Relaxed structures from a DFT study of the reaction O-HfBr3* + H2O → O-HfBr2(OH)* + HBr (co-reactant's ligand exchange; following O-H* + HfBr4 → O-HfBr3* + HBr; the grafted Hf is bonded to one O and one OH of the surface) on α-cristobalite SiO2(101) with 4.9 single silanols per nm²

They can include metastable forms and reference structures, such as a clean host or a free molecule. Learned potentials proposed many of the starting structures, and made any amorphous part.

A slab (Br3H17HfO65Si32), relaxed in r2SCAN+rVV10 with the first 40 atoms held:
118
Lattice="12.8567 0 0 -2.0524 12.6918 0 0 0 27.5" pbc="T T F"
H 7.08 2.814 6
H 3.353 5.987 6
H -0.375 9.16 6
H 8.755 12.333 6
H 1.73 0.184 6.474
H 10.859 3.357 6.474
H 7.132 6.53 6.474
H 3.405 9.703 6.474
O 5.86 1.102 7.332
O 2.133 4.275 7.332
O 11.262 7.448 7.332
O 7.535 10.621 7.332
Si 6.589 2.542 7.355
Si 2.862 5.715 7.355
Si -0.866 8.888 7.355
Si 8.264 12.061 7.355
Si 2.254 0.294 7.843
O 9.266 0.518 7.774
Si 11.383 3.467 7.843
O 5.539 3.691 7.774
Si 7.656 6.64 7.843
O 1.812 6.864 7.774
Si 3.929 9.813 7.843
O 10.942 10.037 7.774
O 0 2.816 7.898
O 9.129 5.989 7.898
O 5.402 9.162 7.898
O 1.675 12.335 7.898
Si 5.232 0.017 8.345
O 2.383 1.84 8.29
Si 1.505 3.19 8.345
O 11.512 5.013 8.29
Si 10.634 6.363 8.345
O 7.785 8.186 8.29
Si 6.907 9.536 8.345
O 4.058 11.358 8.29
O 7.806 2.577 8.414
O 4.078 5.75 8.414
O 0.351 8.923 8.414
O 9.48 12.096 8.414
Si 1.651 8.062 8.849
Si 9.107 1.72 8.853
O 10.406 2.676 8.864
Si 5.377 4.89 8.851
O 6.677 5.851 8.863
O 2.952 9.021 8.863
Si 10.785 11.237 8.86
O -0.777 12.2 8.86
O 5.213 0.674 9.82
O 1.507 3.867 9.802
O 10.635 7.014 9.822
O 6.918 10.19 9.819
O 5.196 4.297 10.343
O 1.471 7.444 10.33
O 8.929 1.146 10.357
O 10.649 10.664 10.367
O 0.036 2.251 11.246
Si 0.818 3.669 11.24
Si 4.529 0.506 11.271
O 9.141 5.425 11.277
Si 9.953 6.826 11.269
O 5.428 8.602 11.283
Si 6.237 10.005 11.262
O 1.66 11.804 11.302
O -0.198 4.887 11.549
O 3.561 1.75 11.607
O 8.964 8.066 11.583
O 5.227 11.233 11.557
Si 9.404 1.404 11.886
Si 5.66 4.554 11.874
Si 1.918 7.729 11.86
Si -1.767 10.927 11.912
O 2.043 9.313 12.104
O 10.866 0.803 12.177
O 9.506 2.978 12.214
O 7.12 3.943 12.167
O 5.795 6.14 12.155
O 3.388 7.122 12.166
O -1.667 12.507 12.217
O 1.986 3.736 12.349
Si 4.941 7.485 12.346
O -0.311 10.332 12.272
O 5.724 0.512 12.369
Si 12.42 1.191 12.387
Si 8.665 4.344 12.395
O 11.113 6.85 12.399
O 7.393 10.038 12.389
Si 1.261 10.691 12.419
Si -0.417 5.982 12.727
Si 8.724 9.181 12.738
Si 4.999 12.366 12.686
O 8.337 0.628 12.841
Si 3.292 2.873 12.755
O 0.853 6.984 12.824
O 9.994 10.173 12.84
O 4.584 3.847 12.851
O -0.179 1.858 13.846
O 8.899 4.974 13.873
O 5.169 8.064 13.867
O 1.745 11.238 13.857
O -0.754 5.236 14.132
O 8.327 8.47 14.147
O 4.672 11.587 14.119
H 0.734 1.83 14.172
O 2.848 2.216 14.161
H 9.805 4.944 14.209
H 6.075 8.189 14.187
H -0.329 4.391 14.317
H 8.842 7.721 14.46
H 3.493 1.769 14.741
H 3.862 8.63 14.664
H 5.395 11.4 14.747
O 2.977 8.965 14.971
Hf 2.817 11.153 15.495
H 2.733 8.439 15.742
Br 4.984 0.917 16.158
Br 4.943 10.511 16.909
Br 1.061 10.414 17.106

A slab (Br3H15HfO64Si32), relaxed in r2SCAN+rVV10 with the first 40 atoms held:
115
Lattice="12.8567 0 0 -2.0524 12.6918 0 0 0 27.5" pbc="T T F"
H 7.08 2.814 6
H 3.353 5.987 6
H -0.375 9.16 6
H 8.755 12.333 6
H 1.73 0.184 6.474
H 10.859 3.357 6.474
H 7.132 6.53 6.474
H 3.405 9.703 6.474
O 5.86 1.102 7.332
O 2.133 4.275 7.332
O 11.262 7.448 7.332
O 7.535 10.621 7.332
Si 6.589 2.542 7.355
Si 2.862 5.715 7.355
Si -0.866 8.888 7.355
Si 8.264 12.061 7.355
Si 2.254 0.294 7.843
O 9.266 0.518 7.774
Si 11.383 3.467 7.843
O 5.539 3.691 7.774
Si 7.656 6.64 7.843
O 1.812 6.864 7.774
Si 3.929 9.813 7.843
O 10.942 10.037 7.774
O 0 2.816 7.898
O 9.129 5.989 7.898
O 5.402 9.162 7.898
O 1.675 12.335 7.898
Si 5.232 0.017 8.345
O 2.383 1.84 8.29
Si 1.505 3.19 8.345
O 11.512 5.013 8.29
Si 10.634 6.363 8.345
O 7.785 8.186 8.29
Si 6.907 9.536 8.345
O 4.058 11.358 8.29
O 7.806 2.577 8.414
O 4.078 5.75 8.414
O 0.351 8.923 8.414
O 9.48 12.096 8.414
Si 1.65 8.064 8.849
Si 9.104 1.717 8.856
O 10.407 2.672 8.865
Si 5.379 4.894 8.854
O 6.681 5.849 8.862
O 2.951 9.022 8.864
Si 10.782 11.237 8.856
O -0.776 12.196 8.862
O 5.218 0.669 9.825
O 1.51 3.829 9.823
O 10.646 7 9.827
O 6.948 10.198 9.812
O 1.457 7.465 10.335
O 8.905 1.141 10.357
O 5.199 4.343 10.362
O 10.616 10.657 10.356
O 5.471 8.517 11.17
Si 6.263 9.927 11.237
Si 4.542 0.455 11.272
O 0.038 2.191 11.263
Si 0.831 3.603 11.264
O 9.218 5.335 11.27
Si 9.985 6.763 11.275
O 1.679 11.746 11.26
O -0.177 4.824 11.586
O 8.962 7.969 11.606
O 5.223 11.122 11.567
O 3.573 1.684 11.653
Si 9.381 1.337 11.896
Si 5.673 4.573 11.896
Si 1.937 7.702 11.863
Si 11.071 10.877 11.898
O 10.852 0.733 12.137
O 3.415 7.105 12.11
O 7.134 3.947 12.155
O 2.056 9.278 12.183
O -0.32 10.269 12.193
O 9.48 2.897 12.285
O 5.804 6.14 12.269
Si 4.955 7.508 12.338
O -1.673 12.447 12.251
O 5.734 0.426 12.374
Si 12.397 1.127 12.39
O 1.992 3.64 12.384
Si 8.685 4.297 12.406
O 11.15 6.81 12.398
O 7.403 9.952 12.38
Si 1.236 10.652 12.378
Si -0.387 5.941 12.745
Si 8.731 9.099 12.748
Si 4.995 12.252 12.693
O 8.33 0.519 12.836
Si 3.332 2.83 12.785
O 4.603 3.826 12.847
O 0.892 6.93 12.826
O 9.998 10.099 12.828
O 5.171 8.279 13.762
O 1.635 11.264 13.82
O -0.249 1.788 13.859
O 8.918 4.966 13.87
H 4.895 10.493 14.132
O 4.604 11.423 14.092
O 2.988 2.19 14.23
H 9.818 4.914 14.219
O -0.735 5.227 14.164
H 6.037 8.174 14.179
O 8.364 8.403 14.17
H 0.61 1.655 14.28
H -0.265 4.421 14.398
H 8.814 7.59 14.417
H 3.708 2.045 14.862
Hf 2.646 11.707 15.394
Br 5.807 1.283 15.711
Br 3.524 9.693 16.542
Br 0.696 12.196 16.856

A slab (Br2H16HfO65Si32), relaxed in r2SCAN+rVV10 with the first 40 atoms held:
116
Lattice="12.8567 0 0 -2.0524 12.6918 0 0 0 27.5" pbc="T T F"
H 7.08 2.814 6
H 3.353 5.987 6
H -0.375 9.16 6
H 8.755 12.333 6
H 1.73 0.184 6.474
H 10.859 3.357 6.474
H 7.132 6.53 6.474
H 3.405 9.703 6.474
O 5.86 1.102 7.332
O 2.133 4.275 7.332
O 11.262 7.448 7.332
O 7.535 10.621 7.332
Si 6.589 2.542 7.355
Si 2.862 5.715 7.355
Si -0.866 8.888 7.355
Si 8.264 12.061 7.355
Si 2.254 0.295 7.843
O 9.267 0.518 7.773
Si 11.383 3.467 7.843
O 5.539 3.691 7.773
Si 7.656 6.64 7.843
O 1.812 6.864 7.773
Si 3.929 9.813 7.843
O 10.941 10.037 7.773
O 0 2.816 7.898
O 9.129 5.989 7.898
O 5.402 9.162 7.898
O 1.675 12.335 7.898
Si 5.232 0.017 8.345
O 2.383 1.84 8.29
Si 1.505 3.19 8.345
O 11.512 5.013 8.29
Si 10.634 6.363 8.345
O 7.785 8.186 8.29
Si 6.907 9.536 8.345
O 4.058 11.358 8.29
O 7.806 2.577 8.414
O 4.078 5.75 8.414
O 0.351 8.923 8.414
O 9.481 12.096 8.414
Si 1.645 8.061 8.845
Si 9.106 1.72 8.854
O 10.408 2.675 8.865
Si 5.378 4.894 8.854
O 6.681 5.847 8.863
O 2.951 9.017 8.866
Si 10.783 11.238 8.853
O -0.774 12.197 8.862
O 5.231 0.667 9.825
O 1.533 3.833 9.82
O 10.65 7.005 9.823
O 6.94 10.165 9.833
O 1.407 7.445 10.316
O 8.921 1.149 10.359
O 5.191 4.345 10.363
O 10.619 10.661 10.351
O 0.089 2.158 11.232
O 5.515 8.477 11.239
Si 4.578 0.417 11.276
Si 0.866 3.578 11.261
O 9.238 5.326 11.253
Si 10.006 6.755 11.277
Si 6.313 9.883 11.289
O 1.769 11.679 11.255
O -0.163 4.775 11.596
O 8.981 7.949 11.631
O 5.278 11.082 11.646
O 3.575 1.611 11.674
Si 1.929 7.635 11.832
Si 9.423 1.35 11.888
Si 5.675 4.537 11.898
Si -1.749 10.87 11.883
O 3.402 6.993 11.991
O 10.892 0.74 12.123
O 7.149 3.921 12.116
O -0.281 10.245 12.13
O 2.083 9.202 12.181
O 9.513 2.908 12.29
O 5.779 6.092 12.334
Si 4.91 7.454 12.339
O -1.626 12.438 12.252
O 5.785 0.423 12.365
Si 12.443 1.116 12.374
O 2.027 3.607 12.382
Si 8.692 4.296 12.384
O 11.18 6.778 12.386
O 7.461 9.905 12.42
Si 1.277 10.589 12.356
Si 5.047 12.262 12.709
O 8.375 0.544 12.841
Si 3.345 2.769 12.798
O 4.641 3.738 12.847
Si -0.376 5.893 12.751
O 0.914 6.871 12.83
Si 8.81 9.074 12.795
O 10.047 10.111 12.827
O 5.037 8.276 13.735
O -0.203 1.8 13.835
O 1.646 11.178 13.812
O 8.86 4.976 13.853
H 0.665 1.687 14.247
O 2.999 2.156 14.249
H 9.76 5.03 14.203
O -0.729 5.176 14.166
O 4.668 11.572 14.182
H -0.348 4.308 14.34
H 8.407 7.487 14.315
O 8.695 8.402 14.255
H 5.123 10.742 14.4
H 4.598 7.995 14.543
H 3.73 1.778 14.778
H 5.946 1.36 15.252
O 5.138 0.864 15.394
Hf 2.613 11.664 15.399
Br 3.805 9.748 16.563
Br 0.688 11.888 16.959

A slab (Br2H16HfO65Si32), relaxed in r2SCAN+rVV10 with the first 40 atoms held:
116
Lattice="12.8567 0 0 -2.0524 12.6918 0 0 0 27.5" pbc="T T F"
H 7.08 2.814 6
H 3.353 5.987 6
H -0.375 9.16 6
H 8.755 12.333 6
H 1.73 0.184 6.474
H 10.859 3.357 6.474
H 7.132 6.53 6.474
H 3.405 9.703 6.474
O 5.86 1.102 7.332
O 2.133 4.275 7.332
O 11.262 7.448 7.332
O 7.535 10.621 7.332
Si 6.589 2.542 7.355
Si 2.862 5.715 7.355
Si -0.866 8.888 7.355
Si 8.264 12.061 7.355
Si 2.254 0.295 7.843
O 9.267 0.518 7.773
Si 11.383 3.467 7.843
O 5.539 3.691 7.773
Si 7.656 6.64 7.843
O 1.812 6.864 7.773
Si 3.929 9.813 7.843
O 10.941 10.037 7.773
O 0 2.816 7.898
O 9.129 5.989 7.898
O 5.402 9.162 7.898
O 1.675 12.335 7.898
Si 5.232 0.017 8.345
O 2.383 1.84 8.29
Si 1.505 3.19 8.345
O 11.512 5.013 8.29
Si 10.634 6.363 8.345
O 7.785 8.186 8.29
Si 6.907 9.536 8.345
O 4.058 11.358 8.29
O 7.806 2.577 8.414
O 4.078 5.75 8.414
O 0.351 8.923 8.414
O 9.481 12.096 8.414
Si 1.647 8.063 8.846
Si 9.105 1.719 8.855
O 10.407 2.673 8.865
Si 5.377 4.895 8.856
O 6.683 5.845 8.863
O 2.951 9.018 8.866
Si 10.782 11.239 8.851
O -0.774 12.196 8.862
O 5.236 0.65 9.835
O 1.531 3.835 9.819
O 10.634 6.998 9.829
O 6.971 10.168 9.824
O 1.418 7.461 10.326
O 10.608 10.663 10.348
O 8.913 1.143 10.357
O 5.178 4.359 10.368
O 0.068 2.165 11.219
O 5.517 8.461 11.187
Si 4.574 0.407 11.284
Si 0.855 3.581 11.255
O 9.238 5.322 11.287
Si 9.996 6.755 11.29
Si 6.305 9.872 11.255
O 1.726 11.689 11.252
O -0.164 4.785 11.592
O 8.974 7.954 11.647
O 5.263 11.077 11.563
O 3.596 1.622 11.678
Si 1.924 7.655 11.847
Si 9.402 1.335 11.891
Si 5.664 4.557 11.903
Si 11.083 10.88 11.882
O 3.401 7.035 12.033
O 10.879 0.736 12.123
O 7.13 3.925 12.109
O -0.312 10.241 12.139
O 2.064 9.224 12.209
O -1.636 12.448 12.245
O 9.481 2.889 12.301
O 5.778 6.112 12.335
Si 4.921 7.481 12.341
O 5.761 0.36 12.396
Si 12.426 1.124 12.364
O 2.012 3.593 12.379
Si 8.671 4.286 12.406
O 11.181 6.788 12.389
O 7.425 9.898 12.415
Si 1.239 10.605 12.358
Si 5.045 12.211 12.681
O 8.364 0.495 12.828
Si 3.345 2.78 12.794
Si -0.38 5.898 12.752
O 0.907 6.882 12.835
Si 8.786 9.089 12.798
O 10.016 10.134 12.826
O 4.618 3.771 12.852
O 5.114 8.306 13.724
O -0.216 1.817 13.822
O 1.598 11.218 13.815
O 8.814 4.944 13.881
H 5.156 10.493 14.14
O 4.711 11.36 14.09
H 0.662 1.727 14.215
O 2.978 2.156 14.241
H 9.706 5.063 14.231
O -0.715 5.174 14.166
H -0.393 4.275 14.297
O 8.695 8.451 14.276
H 8.137 7.68 14.405
H 4.436 8.451 14.41
H 3.691 1.844 14.82
Hf 2.763 11.271 15.339
O 3.619 9.51 15.622
Br 5.57 0.937 15.97
H 3.326 8.961 16.355
Br 1.127 10.961 17.196

A slab (Br2H16HfO65Si32), relaxed in r2SCAN+rVV10 with the first 40 atoms held:
116
Lattice="12.8567 0 0 -2.0524 12.6918 0 0 0 27.5" pbc="T T F"
H 7.08 2.814 6
H 3.353 5.987 6
H -0.375 9.16 6
H 8.755 12.333 6
H 1.73 0.184 6.474
H 10.859 3.357 6.474
H 7.132 6.53 6.474
H 3.405 9.703 6.474
O 5.86 1.102 7.332
O 2.133 4.275 7.332
O 11.262 7.448 7.332
O 7.535 10.621 7.332
Si 6.589 2.542 7.355
Si 2.862 5.715 7.355
Si -0.866 8.888 7.355
Si 8.264 12.061 7.355
Si 2.254 0.295 7.843
O 9.267 0.518 7.773
Si 11.383 3.467 7.843
O 5.539 3.691 7.773
Si 7.656 6.64 7.843
O 1.812 6.864 7.773
Si 3.929 9.813 7.843
O 10.941 10.037 7.773
O 0 2.816 7.898
O 9.129 5.989 7.898
O 5.402 9.162 7.898
O 1.675 12.335 7.898
Si 5.232 0.017 8.345
O 2.383 1.84 8.29
Si 1.505 3.19 8.345
O 11.512 5.013 8.29
Si 10.634 6.363 8.345
O 7.785 8.186 8.29
Si 6.907 9.536 8.345
O 4.058 11.358 8.29
O 7.806 2.577 8.414
O 4.078 5.75 8.414
O 0.351 8.923 8.414
O 9.481 12.096 8.414
Si 1.645 8.062 8.845
Si 9.106 1.719 8.854
O 10.408 2.674 8.865
Si 5.378 4.894 8.854
O 6.681 5.848 8.863
O 2.951 9.016 8.866
Si 10.783 11.238 8.852
O -0.774 12.197 8.862
O 5.233 0.666 9.824
O 1.534 3.832 9.821
O 10.648 7.004 9.824
O 6.941 10.166 9.832
O 1.409 7.447 10.317
O 10.618 10.661 10.35
O 8.92 1.145 10.357
O 5.19 4.345 10.362
O 0.083 2.16 11.231
O 5.515 8.476 11.234
Si 4.578 0.417 11.275
Si 0.865 3.578 11.261
O 9.236 5.328 11.262
Si 10.005 6.756 11.28
Si 6.312 9.884 11.287
O 1.766 11.681 11.251
O -0.159 4.778 11.595
O 8.982 7.952 11.634
O 5.275 11.081 11.642
O 3.577 1.613 11.669
Si 1.93 7.639 11.833
Si 9.421 1.347 11.886
Si 5.674 4.537 11.897
Si -1.749 10.872 11.882
O 3.403 6.997 11.995
O 10.89 0.735 12.12
O 7.146 3.918 12.114
O -0.282 10.244 12.127
O 2.084 9.206 12.182
O -1.624 12.44 12.248
O 9.512 2.905 12.286
O 5.78 6.092 12.33
Si 4.912 7.454 12.337
O 5.782 0.419 12.366
Si 12.44 1.115 12.371
O 2.023 3.6 12.386
Si 8.689 4.293 12.388
O 11.182 6.779 12.386
O 7.457 9.904 12.42
Si 1.275 10.591 12.353
Si 5.045 12.259 12.708
O 8.373 0.541 12.839
Si 3.346 2.767 12.797
O 4.637 3.742 12.846
Si -0.375 5.895 12.751
O 0.914 6.875 12.831
Si 8.81 9.079 12.796
O 10.045 10.117 12.827
O 5.048 8.276 13.733
O -0.208 1.799 13.833
O 1.641 11.185 13.809
O 8.85 4.961 13.861
H 0.658 1.682 14.247
O 3.009 2.149 14.248
H 9.749 5.04 14.206
O -0.726 5.176 14.166
O 4.67 11.559 14.179
H -0.354 4.304 14.334
H 8.343 7.527 14.335
O 8.705 8.414 14.26
H 5.123 10.724 14.38
H 4.588 8.012 14.535
H 3.742 1.77 14.773
O 5.137 0.845 15.409
H 5.947 1.356 15.361
Hf 2.617 11.647 15.398
Br 3.805 9.717 16.545
Br 0.697 11.841 16.972

A slab (Br2H16HfO65Si32), relaxed in r2SCAN+rVV10 with the first 40 atoms held:
116
Lattice="12.8567 0 0 -2.0524 12.6918 0 0 0 27.5" pbc="T T F"
H 7.08 2.814 6
H 3.353 5.987 6
H -0.375 9.16 6
H 8.755 12.333 6
H 1.73 0.184 6.474
H 10.859 3.357 6.474
H 7.132 6.53 6.474
H 3.405 9.703 6.474
O 5.86 1.102 7.332
O 2.133 4.275 7.332
O 11.262 7.448 7.332
O 7.535 10.621 7.332
Si 6.589 2.542 7.355
Si 2.862 5.715 7.355
Si -0.866 8.888 7.355
Si 8.264 12.061 7.355
Si 2.254 0.294 7.843
O 9.266 0.518 7.774
Si 11.383 3.467 7.843
O 5.539 3.691 7.774
Si 7.656 6.64 7.843
O 1.812 6.864 7.774
Si 3.929 9.813 7.843
O 10.942 10.037 7.774
O 0 2.816 7.898
O 9.129 5.989 7.898
O 5.402 9.162 7.898
O 1.675 12.335 7.898
Si 5.232 0.017 8.345
O 2.383 1.84 8.29
Si 1.505 3.19 8.345
O 11.512 5.013 8.29
Si 10.634 6.363 8.345
O 7.785 8.186 8.29
Si 6.907 9.536 8.345
O 4.058 11.358 8.29
O 7.806 2.577 8.414
O 4.078 5.75 8.414
O 0.351 8.923 8.414
O 9.48 12.096 8.414
Si 1.649 8.062 8.848
Si 9.107 1.72 8.851
O 10.408 2.675 8.864
Si 5.376 4.892 8.851
O 6.679 5.848 8.863
O 2.95 9.022 8.865
Si 10.783 11.238 8.852
O -0.774 12.197 8.862
O 5.237 0.662 9.829
O 1.527 3.848 9.814
O 10.628 7.011 9.824
O 6.935 10.161 9.831
O 5.179 4.303 10.341
O 1.45 7.459 10.331
O 8.931 1.142 10.352
O 10.621 10.662 10.352
O 0.071 2.204 11.238
Si 4.567 0.449 11.278
Si 0.855 3.621 11.256
O 9.198 5.391 11.3
Si 9.983 6.806 11.289
O 5.449 8.55 11.297
Si 6.281 9.933 11.282
O 1.732 11.724 11.268
O -0.159 4.83 11.588
O 8.982 8.027 11.633
O 5.277 11.174 11.587
O 3.579 1.663 11.65
Si 9.437 1.386 11.873
Si 5.687 4.534 11.863
Si 1.949 7.67 11.854
Si -1.755 10.897 11.883
O 10.895 0.757 12.132
O 7.146 3.887 12.08
O 3.415 7.043 12.087
O 9.544 2.95 12.228
O 5.826 6.104 12.199
O 2.09 9.247 12.185
O -0.293 10.263 12.154
O -1.616 12.471 12.218
O 5.751 0.443 12.396
Si 12.445 1.143 12.37
O 2.019 3.646 12.375
Si 8.674 4.306 12.39
O 11.172 6.828 12.383
Si 4.952 7.446 12.386
O 7.425 9.971 12.419
Si 1.262 10.621 12.36
Si -0.384 5.945 12.747
Si 5.054 12.328 12.681
O 8.374 0.606 12.833
Si 3.346 2.817 12.777
O 4.633 3.791 12.841
O 0.903 6.928 12.835
Si 8.781 9.148 12.797
O 10.033 10.166 12.84
O -0.188 1.803 13.84
O 1.643 11.214 13.822
O 8.785 4.906 13.888
O 5.247 7.986 13.878
O 4.728 11.564 14.135
H 0.703 1.74 14.209
O 2.973 2.18 14.218
H 9.663 5.099 14.236
O -0.727 5.229 14.163
H -0.347 4.363 14.341
O 8.644 8.505 14.269
H 7.876 7.95 14.438
H 4.646 8.548 14.403
H 5.372 10.904 14.432
H 3.674 1.862 14.807
Hf 2.779 11.262 15.367
O 3.877 9.626 15.592
Br 5.368 0.918 16.178
H 3.669 9.015 16.306
Br 1.171 10.621 17.157

A slab (Br2H16HfO65Si32), relaxed in r2SCAN+rVV10 with the first 40 atoms held:
116
Lattice="12.8567 0 0 -2.0524 12.6918 0 0 0 27.5" pbc="T T F"
H 7.08 2.814 6
H 3.353 5.987 6
H -0.375 9.16 6
H 8.755 12.333 6
H 1.73 0.184 6.474
H 10.859 3.357 6.474
H 7.132 6.53 6.474
H 3.405 9.703 6.474
O 5.86 1.102 7.332
O 2.133 4.275 7.332
O 11.262 7.448 7.332
O 7.535 10.621 7.332
Si 6.589 2.542 7.355
Si 2.862 5.715 7.355
Si -0.866 8.888 7.355
Si 8.264 12.061 7.355
Si 2.254 0.294 7.843
O 9.266 0.518 7.774
Si 11.383 3.467 7.843
O 5.539 3.691 7.774
Si 7.656 6.64 7.843
O 1.812 6.864 7.774
Si 3.929 9.813 7.843
O 10.942 10.037 7.774
O 0 2.816 7.898
O 9.129 5.989 7.898
O 5.402 9.162 7.898
O 1.675 12.335 7.898
Si 5.232 0.017 8.345
O 2.383 1.84 8.29
Si 1.505 3.19 8.345
O 11.512 5.013 8.29
Si 10.634 6.363 8.345
O 7.785 8.186 8.29
Si 6.907 9.536 8.345
O 4.058 11.358 8.29
O 7.806 2.577 8.414
O 4.078 5.75 8.414
O 0.351 8.923 8.414
O 9.48 12.096 8.414
Si 1.651 8.062 8.849
Si 9.107 1.72 8.852
O 10.407 2.676 8.864
Si 5.378 4.892 8.851
O 6.677 5.851 8.863
O 2.951 9.023 8.863
Si 10.781 11.237 8.855
O -0.775 12.195 8.863
O 5.222 0.675 9.821
O 1.516 3.841 9.818
O 10.647 7.017 9.819
O 6.916 10.176 9.826
O 5.199 4.305 10.345
O 1.479 7.446 10.333
O 8.93 1.145 10.353
O 10.602 10.66 10.354
O 9.173 5.391 11.249
Si 4.544 0.481 11.271
O 0.063 2.206 11.263
Si 0.844 3.625 11.265
Si 9.971 6.8 11.263
O 5.427 8.586 11.3
Si 6.246 9.981 11.274
O 1.699 11.762 11.271
O 3.559 1.705 11.627
O -0.172 4.841 11.584
O 8.965 8.022 11.589
O 5.252 11.216 11.589
Si 9.419 1.391 11.88
Si 5.681 4.55 11.872
Si 1.937 7.7 11.865
Si 11.08 10.886 11.889
O 10.877 0.767 12.15
O 7.144 3.932 12.14
O -0.312 10.265 12.149
O 9.535 2.961 12.221
O 5.812 6.13 12.185
O 3.404 7.093 12.17
O 2.068 9.279 12.151
O -1.655 12.456 12.234
O 5.735 0.504 12.373
Si 12.429 1.142 12.391
O 2.004 3.671 12.387
Si 8.688 4.327 12.379
O 11.131 6.819 12.391
Si 4.951 7.475 12.384
O 7.408 10.004 12.399
Si 1.242 10.651 12.365
Si -0.401 5.958 12.739
Si 8.735 9.138 12.744
Si 5.013 12.363 12.701
O 8.35 0.63 12.837
Si 3.334 2.835 12.779
O 4.617 3.82 12.842
O 0.871 6.955 12.825
O 10.011 10.123 12.838
O 8.917 4.979 13.849
O 1.616 11.224 13.823
O -0.199 1.792 13.862
O 5.203 8.067 13.89
O 4.651 11.633 14.139
H 0.69 1.721 14.235
O 2.973 2.183 14.212
H 9.816 4.927 14.201
O -0.754 5.246 14.158
H 6.128 8.062 14.183
O 8.349 8.422 14.155
H -0.27 4.454 14.41
H 8.843 7.642 14.427
H 5.268 10.978 14.486
H 3.666 1.845 14.802
H 4.135 8.97 15.21
Hf 2.635 11.224 15.464
O 3.733 9.69 15.716
Br 5.295 0.889 16.254
Br 0.799 10.751 17.083
